Relaxed structures from a DFT study of the fcc Cu(111) / 3 N atoms per nm² / fcc Cu(111) junction

They can include metastable forms and reference structures, such as a clean host or a free molecule. Learned potentials proposed many of the starting structures, and made any amorphous part.

The stack (Cu117N2), relaxed in r2SCAN under constraints:
119
Lattice="8.7588 0 0 -4.3794 7.5854 0 0 0 32" pbc="T T F"
Cu 2.92 0 6.5
Cu 7.299 0 6.5
Cu 0.73 1.264 6.5
Cu 5.109 1.264 6.5
Cu -1.46 2.528 6.5
Cu 2.92 2.528 6.5
Cu 0.73 3.793 6.5
Cu 5.109 3.793 6.5
Cu -1.46 5.057 6.5
Cu 2.92 5.057 6.5
Cu -3.65 6.321 6.5
Cu 0.73 6.321 6.5
Cu 1.46 0 8.564
Cu 5.839 0 8.564
Cu -0.73 1.264 8.564
Cu 3.65 1.264 8.564
Cu 1.46 2.528 8.564
Cu 5.839 2.528 8.564
Cu -0.73 3.793 8.564
Cu 3.65 3.793 8.564
Cu -2.92 5.057 8.564
Cu 1.46 5.057 8.564
Cu -0.73 6.321 8.564
Cu 3.65 6.321 8.564
Cu 4.383 -0.001 10.613
Cu 6.585 1.269 10.607
Cu 0.014 2.532 10.613
Cu 4.379 2.538 10.634
Cu -2.179 3.799 10.618
Cu 2.21 3.772 10.645
Cu 0.011 5.051 10.608
Cu 4.39 5.059 10.618
Cu -2.185 6.326 10.615
Cu 2.199 6.315 10.614
Cu -4.368 7.584 10.615
Cu 2.199 1.275 10.654
Cu 7.294 0.006 12.65
Cu 5.159 1.259 12.617
Cu 0.703 1.261 12.689
Cu -1.455 2.545 12.671
Cu 0.746 3.793 12.672
Cu 5.16 3.798 12.681
Cu -1.444 5.062 12.672
Cu 2.936 5.056 12.67
Cu -3.651 6.329 12.692
Cu 0.739 6.326 12.663
Cu -1.443 7.569 12.68
Cu 2.984 2.479 12.796
Cu 1.441 0.028 14.74
Cu -0.755 3.792 14.734
Cu 3.761 3.925 14.749
Cu -2.896 5.121 14.742
Cu 1.448 5.068 14.703
Cu -0.739 6.315 14.709
Cu 7.843 1.306 14.762
N 3.312 2.073 14.797
Cu 1.371 2.505 14.755
Cu 3.561 6.381 14.758
Cu 4.798 0.944 15.036
N 6.416 0.021 15.324
Cu 3.058 2.506 16.736
Cu 0.852 6.489 16.695
Cu 2.981 0.02 16.78
Cu 0.785 1.303 16.83
Cu -1.369 2.611 16.847
Cu 5.228 3.833 16.809
Cu 0.81 3.866 16.8
Cu -1.358 5.111 16.798
Cu 3.002 5.067 16.838
Cu -3.584 6.35 16.808
Cu 7.395 0.098 16.957
Cu 3.754 1.303 18.818
Cu 1.578 2.584 18.836
Cu 3.745 3.812 18.846
Cu 1.54 5.13 18.843
Cu -0.624 6.376 18.833
Cu 1.555 0.043 18.856
Cu 5.913 0.059 18.892
Cu -0.63 1.326 18.922
Cu 5.923 2.555 18.85
Cu -0.637 3.841 18.884
Cu -2.824 5.086 18.873
Cu 3.746 6.361 18.901
Cu 0.112 0.044 20.945
Cu 4.471 0.048 20.922
Cu 2.289 1.311 20.917
Cu 6.667 1.311 20.939
Cu 0.118 2.581 20.934
Cu 4.477 2.568 20.917
Cu -2.088 3.833 20.935
Cu 2.29 3.847 20.917
Cu 0.099 5.107 20.924
Cu 4.479 5.091 20.929
Cu -2.089 6.362 20.916
Cu 2.288 6.365 20.938
Cu 3.029 0.044 22.985
Cu 7.408 0.044 22.985
Cu 0.839 1.309 22.985
Cu 5.218 1.309 22.985
Cu -1.351 2.573 22.985
Cu 3.029 2.573 22.985
Cu 0.839 3.837 22.985
Cu 5.218 3.837 22.985
Cu -1.351 5.101 22.985
Cu 3.029 5.101 22.985
Cu -3.54 6.365 22.985
Cu 0.839 6.365 22.985
Cu 1.569 0.044 25.049
Cu 5.948 0.044 25.049
Cu -0.621 1.309 25.049
Cu 3.759 1.309 25.049
Cu 1.569 2.573 25.049
Cu 5.948 2.573 25.049
Cu -0.621 3.837 25.049
Cu 3.759 3.837 25.049
Cu -2.811 5.101 25.049
Cu 1.569 5.101 25.049
Cu -0.621 6.365 25.049
Cu 3.759 6.365 25.049

One of the parted halves (Cu60N2), relaxed in r2SCAN with the first 24 atoms held:
62
Lattice="8.7588 0 0 -4.3794 7.5854 0 0 0 32" pbc="T T F"
Cu 2.92 0 6.5
Cu 7.299 0 6.5
Cu 0.73 1.264 6.5
Cu 5.109 1.264 6.5
Cu -1.46 2.528 6.5
Cu 2.92 2.528 6.5
Cu 0.73 3.793 6.5
Cu 5.109 3.793 6.5
Cu -1.46 5.057 6.5
Cu 2.92 5.057 6.5
Cu -3.65 6.321 6.5
Cu 0.73 6.321 6.5
Cu 1.46 0 8.564
Cu 5.839 0 8.564
Cu -0.73 1.264 8.564
Cu 3.65 1.264 8.564
Cu 1.46 2.528 8.564
Cu 5.839 2.528 8.564
Cu -0.73 3.793 8.564
Cu 3.65 3.793 8.564
Cu -2.92 5.057 8.564
Cu 1.46 5.057 8.564
Cu -0.73 6.321 8.564
Cu 3.65 6.321 8.564
Cu 4.379 0.01 10.628
Cu 2.197 1.253 10.62
Cu 6.575 1.266 10.598
Cu 0.007 2.521 10.607
Cu 4.397 2.543 10.605
Cu -2.171 3.807 10.647
Cu 2.196 3.794 10.599
Cu -0.013 5.051 10.642
Cu 4.379 5.066 10.635
Cu 2.18 6.317 10.602
Cu -4.364 7.574 10.621
Cu -2.177 6.306 10.679
Cu 2.963 2.552 12.626
Cu 0.758 3.749 12.647
Cu 0.705 6.325 12.648
Cu 2.896 7.561 12.627
Cu 2.909 0.027 12.718
Cu 0.74 1.254 12.668
Cu 5.14 1.3 12.655
Cu -1.424 2.493 12.659
Cu 5.14 3.826 12.662
Cu 2.881 5.056 12.666
Cu -3.642 6.344 12.735
Cu -1.4 4.988 12.841
Cu 7.839 1.083 14.709
Cu 3.75 1.374 14.69
Cu 1.703 2.61 14.706
Cu 5.884 2.619 14.709
Cu 3.701 3.878 14.665
Cu 1.301 5.072 14.708
Cu 3.527 6.271 14.699
Cu 1.371 7.584 14.662
Cu 5.722 5.198 14.847
Cu 1.361 0.165 14.932
N -1.221 4.801 14.868
Cu -0.805 6.581 14.853
Cu -0.455 3.29 15.46
N 0.478 1.696 15.754

One of the parted halves (Cu60N2), relaxed in r2SCAN with the first 24 atoms held:
62
Lattice="8.7588 0 0 -4.3794 7.5854 0 0 0 32" pbc="T T F"
Cu 2.961 0.002 23.179
Cu 7.34 0.002 23.179
Cu 0.771 1.266 23.179
Cu 5.151 1.266 23.179
Cu -1.418 2.53 23.179
Cu 2.961 2.53 23.179
Cu 0.771 3.794 23.179
Cu 5.151 3.794 23.179
Cu -1.418 5.059 23.179
Cu 2.961 5.059 23.179
Cu -3.608 6.323 23.179
Cu 0.771 6.323 23.179
Cu 1.501 0.002 25.243
Cu 5.881 0.002 25.243
Cu -0.689 1.266 25.243
Cu 3.691 1.266 25.243
Cu 1.501 2.53 25.243
Cu 5.881 2.53 25.243
Cu -0.689 3.794 25.243
Cu 3.691 3.794 25.243
Cu -2.878 5.059 25.243
Cu 1.501 5.059 25.243
Cu -0.689 6.323 25.243
Cu 3.691 6.323 25.243
N 4.853 5.056 16.029
N -0.222 5.065 16.1
Cu -2.007 5.055 16.187
Cu 0.783 3.799 16.947
Cu 3.087 5.057 16.897
Cu 0.792 6.318 16.949
Cu -1.449 2.582 17.03
Cu 5.043 3.512 16.992
Cu -3.714 6.601 16.991
Cu -1.447 7.53 17.028
Cu 7.269 0.085 17.076
Cu 5.104 1.162 17.081
Cu 0.724 1.367 17.081
Cu 2.886 2.445 17.075
Cu -2.873 5.057 18.971
Cu 1.522 5.057 19.013
Cu 1.485 0.016 19.081
Cu 3.668 1.241 19.088
Cu -0.711 1.289 19.089
Cu 5.864 2.513 19.083
Cu 1.481 2.571 19.088
Cu -0.696 3.813 19.059
Cu 3.681 3.792 19.067
Cu -0.696 6.302 19.059
Cu 3.682 6.322 19.067
Cu 1.482 7.544 19.089
Cu 0.031 0.003 21.125
Cu 2.217 1.271 21.133
Cu 6.597 1.259 21.134
Cu 0.032 2.533 21.132
Cu 4.41 2.528 21.126
Cu -2.156 3.803 21.099
Cu 2.229 3.804 21.123
Cu 0.045 5.058 21.112
Cu 4.423 5.058 21.106
Cu -2.156 6.313 21.098
Cu 2.23 6.312 21.123
Cu 0.033 7.583 21.132

One of the parted halves (Cu60N2), relaxed in r2SCAN with the first 24 atoms held:
62
Lattice="8.7588 0 0 -4.3794 7.5854 0 0 0 32" pbc="T T F"
Cu 2.92 0 6.5
Cu 7.299 0 6.5
Cu 0.73 1.264 6.5
Cu 5.109 1.264 6.5
Cu -1.46 2.528 6.5
Cu 2.92 2.528 6.5
Cu 0.73 3.793 6.5
Cu 5.109 3.793 6.5
Cu -1.46 5.057 6.5
Cu 2.92 5.057 6.5
Cu -3.65 6.321 6.5
Cu 0.73 6.321 6.5
Cu 1.46 0 8.564
Cu 5.839 0 8.564
Cu -0.73 1.264 8.564
Cu 3.65 1.264 8.564
Cu 1.46 2.528 8.564
Cu 5.839 2.528 8.564
Cu -0.73 3.793 8.564
Cu 3.65 3.793 8.564
Cu -2.92 5.057 8.564
Cu 1.46 5.057 8.564
Cu -0.73 6.321 8.564
Cu 3.65 6.321 8.564
Cu 8.749 0.005 10.631
Cu 2.202 1.26 10.595
Cu 0.006 2.54 10.604
Cu 4.4 2.51 10.607
Cu -2.182 3.793 10.601
Cu 2.196 3.8 10.619
Cu 4.377 5.044 10.619
Cu 0.02 5.073 10.626
Cu -2.192 6.327 10.599
Cu 0.001 7.577 10.649
Cu 6.591 1.248 10.653
Cu 2.203 6.336 10.682
Cu 0.761 1.313 12.623
Cu 2.959 2.496 12.625
Cu 5.137 3.759 12.649
Cu -1.478 5.091 12.63
Cu 5.09 6.304 12.622
Cu 2.867 0.003 12.687
Cu 5.153 1.231 12.677
Cu -1.425 2.562 12.668
Cu 0.735 3.806 12.67
Cu 2.907 5.017 12.711
Cu 7.385 0.057 12.836
Cu 0.751 6.311 12.76
Cu 3.714 1.174 14.67
Cu 1.677 2.433 14.707
Cu 5.872 2.475 14.712
Cu 3.736 3.644 14.684
Cu -0.935 3.995 14.712
Cu 5.74 5.068 14.654
Cu -0.844 6.397 14.71
Cu -3.237 7.567 14.704
Cu 1.447 7.504 14.846
N 7.728 0.184 14.879
Cu 1.334 4.899 14.936
Cu 3.533 5.965 14.876
Cu -0.501 1.795 15.486
N 0.455 3.377 15.755

One of the parted halves (Cu60), relaxed in r2SCAN with the first 24 atoms held:
60
Lattice="8.7588 0 0 -4.3794 7.5854 0 0 0 32" pbc="T T F"
Cu 2.961 0.002 23.179
Cu 7.34 0.002 23.179
Cu 0.771 1.266 23.179
Cu 5.151 1.266 23.179
Cu -1.418 2.53 23.179
Cu 2.961 2.53 23.179
Cu 0.771 3.794 23.179
Cu 5.151 3.794 23.179
Cu -1.418 5.059 23.179
Cu 2.961 5.059 23.179
Cu -3.608 6.323 23.179
Cu 0.771 6.323 23.179
Cu 1.501 0.002 25.243
Cu 5.881 0.002 25.243
Cu -0.689 1.266 25.243
Cu 3.691 1.266 25.243
Cu 1.501 2.53 25.243
Cu 5.881 2.53 25.243
Cu -0.689 3.794 25.243
Cu 3.691 3.794 25.243
Cu -2.878 5.059 25.243
Cu 1.501 5.059 25.243
Cu -0.689 6.323 25.243
Cu 3.691 6.323 25.243
Cu 2.957 0.003 17.021
Cu 7.336 0.004 17.019
Cu 0.767 1.267 17.022
Cu 5.146 1.267 17.02
Cu -1.424 2.531 17.021
Cu 2.957 2.532 17.021
Cu 0.767 3.795 17.023
Cu 5.146 3.797 17.022
Cu -1.423 5.059 17.024
Cu 2.956 5.06 17.02
Cu -3.612 6.324 17.023
Cu 0.767 6.324 17.02
Cu 1.492 0.004 19.065
Cu 5.869 0.003 19.065
Cu -0.699 1.267 19.065
Cu 3.68 1.268 19.065
Cu 1.492 2.533 19.066
Cu 5.87 2.531 19.066
Cu -0.698 3.794 19.066
Cu 3.682 3.797 19.066
Cu -2.888 5.06 19.067
Cu 1.492 5.061 19.066
Cu -0.699 6.324 19.066
Cu 3.68 6.325 19.065
Cu 0.036 0.003 21.123
Cu 4.415 0.003 21.123
Cu 2.225 1.267 21.123
Cu 6.605 1.266 21.123
Cu 0.036 2.531 21.123
Cu 4.415 2.53 21.123
Cu -2.154 3.795 21.124
Cu 2.226 3.796 21.124
Cu 0.036 5.059 21.123
Cu 4.416 5.059 21.123
Cu -2.154 6.325 21.123
Cu 2.226 6.324 21.124

One of the parted halves (Cu60N2), relaxed in r2SCAN with the first 24 atoms held:
62
Lattice="8.7588 0 0 -4.3794 7.5854 0 0 0 32" pbc="T T F"
Cu 2.961 0.002 23.179
Cu 7.34 0.002 23.179
Cu 0.771 1.266 23.179
Cu 5.151 1.266 23.179
Cu -1.418 2.53 23.179
Cu 2.961 2.53 23.179
Cu 0.771 3.794 23.179
Cu 5.151 3.794 23.179
Cu -1.418 5.059 23.179
Cu 2.961 5.059 23.179
Cu -3.608 6.323 23.179
Cu 0.771 6.323 23.179
Cu 1.501 0.002 25.243
Cu 5.881 0.002 25.243
Cu -0.689 1.266 25.243
Cu 3.691 1.266 25.243
Cu 1.501 2.53 25.243
Cu 5.881 2.53 25.243
Cu -0.689 3.794 25.243
Cu 3.691 3.794 25.243
Cu -2.878 5.059 25.243
Cu 1.501 5.059 25.243
Cu -0.689 6.323 25.243
Cu 3.691 6.323 25.243
N 7.037 1.265 16.028
N 1.961 1.261 16.108
Cu 0.176 1.265 16.183
Cu 2.978 0.004 16.949
Cu 5.273 1.264 16.898
Cu 2.974 2.523 16.949
Cu -1.529 2.809 16.991
Cu 0.739 3.737 17.029
Cu -3.639 6.378 17.028
Cu 2.851 7.305 16.991
Cu 5.074 3.878 17.076
Cu 2.912 4.955 17.081
Cu -1.467 5.159 17.081
Cu 0.697 6.236 17.076
Cu -0.685 1.265 18.97
Cu 3.71 1.265 19.015
Cu 1.492 0.021 19.06
Cu 5.869 -0.001 19.067
Cu 1.492 2.509 19.061
Cu 5.869 2.53 19.067
Cu -0.707 3.808 19.082
Cu 3.669 3.751 19.089
Cu 1.477 5.033 19.088
Cu -2.902 5.082 19.088
Cu 3.673 6.306 19.082
Cu -0.71 6.363 19.089
Cu 0.032 0.011 21.098
Cu 4.418 0.011 21.123
Cu 2.234 1.265 21.113
Cu 6.612 1.265 21.106
Cu 0.032 2.52 21.099
Cu 4.418 2.519 21.123
Cu -2.16 3.795 21.126
Cu 2.221 3.791 21.132
Cu 0.027 5.064 21.134
Cu 4.406 5.052 21.134
Cu -2.158 6.325 21.132
Cu 2.219 6.321 21.126

One of the parted halves (Cu60N), relaxed in r2SCAN with the first 24 atoms held:
61
Lattice="8.7588 0 0 -4.3794 7.5854 0 0 0 32" pbc="T T F"
Cu 2.92 0 6.5
Cu 7.299 0 6.5
Cu 0.73 1.264 6.5
Cu 5.109 1.264 6.5
Cu -1.46 2.528 6.5
Cu 2.92 2.528 6.5
Cu 0.73 3.793 6.5
Cu 5.109 3.793 6.5
Cu -1.46 5.057 6.5
Cu 2.92 5.057 6.5
Cu -3.65 6.321 6.5
Cu 0.73 6.321 6.5
Cu 1.46 0 8.564
Cu 5.839 0 8.564
Cu -0.73 1.264 8.564
Cu 3.65 1.264 8.564
Cu 1.46 2.528 8.564
Cu 5.839 2.528 8.564
Cu -0.73 3.793 8.564
Cu 3.65 3.793 8.564
Cu -2.92 5.057 8.564
Cu 1.46 5.057 8.564
Cu -0.73 6.321 8.564
Cu 3.65 6.321 8.564
Cu 2.194 1.259 10.618
Cu 6.573 1.27 10.618
Cu 0.003 2.534 10.624
Cu 4.381 2.53 10.62
Cu -2.183 3.797 10.623
Cu 2.187 3.796 10.626
Cu 0.002 5.057 10.625
Cu 4.375 5.057 10.62
Cu -2.183 6.318 10.623
Cu 2.187 6.318 10.626
Cu -4.378 7.584 10.62
Cu 0.003 7.58 10.623
Cu 0.732 1.272 12.664
Cu 5.112 1.256 12.664
Cu -1.449 2.535 12.691
Cu 2.92 2.536 12.665
Cu 0.732 3.802 12.701
Cu 5.125 3.793 12.664
Cu -1.442 5.057 12.701
Cu 2.919 5.057 12.69
Cu -3.634 6.321 12.664
Cu 0.732 6.312 12.7
Cu -1.45 7.58 12.691
Cu 2.919 7.579 12.666
Cu 1.445 0.022 14.701
Cu 5.85 0.019 14.709
Cu 8.021 1.241 14.703
Cu 3.642 1.288 14.703
Cu 1.471 2.51 14.709
Cu 5.824 2.507 14.701
Cu 3.679 3.789 14.698
Cu 5.821 5.057 14.705
Cu 3.678 6.325 14.698
Cu -0.771 3.716 14.821
Cu 1.549 5.057 14.82
Cu -0.772 6.398 14.82
N -0.001 5.057 15.776

One of the parted halves (Cu60N), relaxed in r2SCAN with the first 24 atoms held:
61
Lattice="8.7588 0 0 -4.3794 7.5854 0 0 0 32" pbc="T T F"
Cu 2.961 0.002 23.179
Cu 7.34 0.002 23.179
Cu 0.771 1.266 23.179
Cu 5.151 1.266 23.179
Cu -1.418 2.53 23.179
Cu 2.961 2.53 23.179
Cu 0.771 3.794 23.179
Cu 5.151 3.794 23.179
Cu -1.418 5.059 23.179
Cu 2.961 5.059 23.179
Cu -3.608 6.323 23.179
Cu 0.771 6.323 23.179
Cu 1.501 0.002 25.243
Cu 5.881 0.002 25.243
Cu -0.689 1.266 25.243
Cu 3.691 1.266 25.243
Cu 1.501 2.53 25.243
Cu 5.881 2.53 25.243
Cu -0.689 3.794 25.243
Cu 3.691 3.794 25.243
Cu -2.878 5.059 25.243
Cu 1.501 5.059 25.243
Cu -0.689 6.323 25.243
Cu 3.691 6.323 25.243
N 2.234 1.266 15.967
Cu 0.684 1.266 16.923
Cu 3.005 2.607 16.922
Cu -1.374 7.511 16.922
Cu 5.171 1.266 17.039
Cu -1.445 2.534 17.046
Cu 0.762 3.813 17.034
Cu 5.168 3.816 17.043
Cu -1.409 5.035 17.04
Cu 2.971 5.082 17.04
Cu -3.617 6.304 17.034
Cu 0.789 6.301 17.043
Cu 2.934 7.583 17.046
Cu 1.5 0.011 19.043
Cu 3.674 1.266 19.042
Cu 1.501 2.521 19.043
Cu 5.866 0.002 19.08
Cu -0.687 1.266 19.053
Cu 5.867 2.53 19.08
Cu -0.687 3.788 19.078
Cu 3.682 3.788 19.052
Cu -2.879 5.067 19.079
Cu 1.5 5.051 19.079
Cu -0.697 6.329 19.052
Cu 3.692 6.33 19.078
Cu 0.044 0.005 21.118
Cu 4.414 0.005 21.121
Cu 2.229 1.266 21.119
Cu 6.615 1.266 21.123
Cu 0.044 2.527 21.118
Cu 4.414 2.526 21.121
Cu -2.149 3.793 21.123
Cu 2.228 3.789 21.12
Cu 0.038 5.065 21.125
Cu 4.417 5.053 21.125
Cu -2.151 6.328 21.12
Cu 2.23 6.324 21.123
